Relaxed structures from a DFT study of Al on Ge's site at the extrinsic stacking fault on (111) in Ge (Fd-3m)

They can include metastable forms, forms that only their symmetry keeps from distorting, and reference structures, such as a clean host or a free molecule. Many lattices were held, and may come from another functional. Learned potentials proposed many of the starting structures, and made any amorphous part.

A periodic cell with the fault and a point defect at one site (1 Al and 167 Ge atoms), relaxed in r2SCAN:
168
Lattice="12.0491 -6.9566 0 0 13.9131 0 0 0 22.9983" pbc="T T T"
Ge 6.026 -3.479 2.434
Ge 10.05 -3.485 2.428
Ge 0.001 0 2.43
Ge 4.007 -0.003 2.428
Ge 8.033 0 2.435
Ge 2.001 3.471 2.428
Ge 6.025 3.478 2.433
Ge 10.044 3.489 2.428
Ge 0.001 6.957 2.434
Ge 4.017 6.956 2.435
Ge 8.043 6.953 2.428
Ge 2.007 10.445 2.428
Ge 8.037 -4.64 3.249
Ge 4.014 2.317 3.249
Ge 0.001 9.279 3.249
Ge 1.994 -1.151 3.27
Ge 6.019 -1.157 3.25
Ge 10.042 -1.166 3.25
Ge 0.001 2.301 3.27
Ge 8.038 2.323 3.25
Ge 2.008 5.791 3.25
Ge 6.031 5.8 3.25
Ge 10.057 5.806 3.27
Ge 4.012 9.279 3.25
Ge 8.035 -4.639 5.707
Ge 2.019 -1.165 5.719
Ge 6.025 -1.161 5.709
Ge 10.043 -1.159 5.709
Ge 0.001 2.33 5.719
Ge 4.016 2.318 5.707
Ge 8.033 2.32 5.709
Ge 2.008 5.797 5.709
Ge 6.026 5.796 5.709
Ge 10.032 5.791 5.719
Ge 0.001 9.277 5.707
Ge 4.018 9.276 5.709
Ge 10.043 -5.798 6.538
Ge 4.022 -2.322 6.546
Ge 8.034 -2.32 6.534
Ge 2.008 1.158 6.537
Ge 6.025 1.159 6.534
Ge 10.042 1.16 6.534
Ge 0.001 4.643 6.546
Ge 4.017 4.637 6.534
Ge 8.029 4.635 6.546
Ge 2.009 8.116 6.534
Ge 6.026 8.115 6.534
Ge 0.001 11.596 6.537
Ge 10.041 -5.797 9.014
Ge 4.02 -2.321 9.021
Ge 8.033 -2.32 9.013
Ge 2.01 1.16 9.014
Ge 6.025 1.16 9.013
Ge 10.042 1.159 9.013
Ge 0.001 4.641 9.021
Ge 4.017 4.637 9.013
Ge 8.03 4.636 9.021
Ge 2.008 8.116 9.013
Ge 6.026 8.116 9.013
Ge 0.001 11.593 9.014
Ge 8.033 -4.638 9.842
Ge 2.009 -1.16 9.841
Ge 6.027 -1.158 9.842
Ge 10.04 -1.159 9.842
Ge 0.001 2.319 9.841
Ge 4.018 2.319 9.842
Ge 8.034 2.316 9.842
Ge 2.011 5.798 9.842
Ge 6.023 5.798 9.842
Ge 10.042 5.797 9.841
Ge 0.001 9.275 9.842
Ge 4.017 9.273 9.842
Ge 8.032 -4.637 12.294
Ge 2.008 -1.159 12.293
Ge 6.026 -1.158 12.293
Ge 10.039 -1.16 12.293
Ge 0.001 2.318 12.293
Ge 4.018 2.319 12.294
Ge 8.035 2.317 12.293
Ge 2.011 5.796 12.293
Ge 6.025 5.799 12.293
Ge 10.042 5.797 12.293
Ge 0.001 9.274 12.294
Ge 4.016 9.274 12.293
Ge 6.022 -3.477 13.117
Ge 10.042 -3.479 13.12
Ge 0.001 0 13.123
Ge 4.017 0 13.12
Ge 8.033 0 13.123
Ge 2.009 3.478 13.12
Ge 6.028 3.48 13.116
Ge 10.042 3.479 13.12
Ge 0.001 6.953 13.117
Ge 4.017 6.956 13.124
Ge 8.034 6.956 13.12
Ge 2.009 10.435 13.12
Ge 6.02 -3.475 15.592
Ge 10.042 -3.48 15.598
Ge 0.001 0 15.6
Ge 4.015 0.001 15.598
Ge 8.033 0 15.6
Ge 2.009 3.476 15.598
Ge 6.03 3.481 15.592
Ge 10.043 3.479 15.598
Ge 0 6.95 15.592
Ge 4.017 6.956 15.601
Ge 8.035 6.957 15.598
Ge 2.007 10.436 15.598
Ge 8.026 -4.634 16.416
Ge 2.008 -1.159 16.431
Ge 6.023 -1.158 16.425
Ge 10.041 -1.162 16.425
Ge 0.001 2.318 16.431
Ge 4.024 2.323 16.416
Ge 8.035 2.32 16.425
Ge 2.009 5.795 16.425
Ge 6.027 5.798 16.425
Ge 10.042 5.797 16.431
Ge 0.001 9.267 16.417
Ge 4.015 9.276 16.425
Ge 8.029 -4.636 18.868
Ge 2.001 -1.155 18.889
Ge 6.022 -1.158 18.882
Ge 10.042 -1.162 18.882
Ge 0.001 2.31 18.888
Ge 4.021 2.321 18.868
Ge 8.035 2.321 18.882
Ge 2.008 5.794 18.883
Ge 6.028 5.798 18.882
Ge 10.05 5.801 18.889
Ge 0 9.271 18.868
Ge 4.015 9.277 18.883
Ge 10.024 -5.787 19.71
Ge 4.012 -2.316 19.705
Ge 8.03 -2.32 19.7
Ge 2.026 1.169 19.71
Ge 6.026 1.162 19.701
Ge 10.043 1.157 19.701
Ge 0 4.632 19.704
Ge 4.02 4.637 19.701
Ge 8.038 4.641 19.705
Ge 2.007 8.114 19.701
Ge 6.024 8.119 19.701
Ge 0.001 11.574 19.71
Ge 10.047 -5.801 22.157
Ge 4.006 -2.313 22.164
Ge 8.028 -2.312 22.16
Ge 2.003 1.156 22.157
Ge 6.034 1.161 22.16
Ge 10.039 1.151 22.16
Ge 0.001 4.625 22.164
Ge 4.023 4.644 22.16
Ge 8.044 4.644 22.164
Ge 2.012 8.108 22.16
Ge 6.017 8.118 22.16
Ge 0.001 11.6 22.158
Ge 6.018 -3.474 22.973
Ge 10.025 -3.487 22.963
Al 0 0 22.977
Ge 4.018 0.019 22.963
Ge 8.033 0 22.974
Ge 2.026 3.469 22.964
Ge 6.032 3.482 22.973
Ge 10.058 3.468 22.964
Ge 0.001 6.949 22.973
Ge 4.017 6.956 22.974
Ge 8.033 6.976 22.964
Ge 1.993 10.425 22.964
